Relaxed crystal structures

ScInS3 (Fddd), relaxed in r2SCAN+rVV10:
{"group": "Fddd", "origin": 2, "cell": {"a": 10.407, "b": 7.449, "c": 22.515}, "sites": [["In", "16g", 0.125, 0.125, 0.0439], ["Sc", "16g", 0.125, 0.125, 0.3782], ["S", "16f", 0.125, 0.3772, 0.125], ["S", "32h", 0.1215, 0.3834, 0.4548]]}
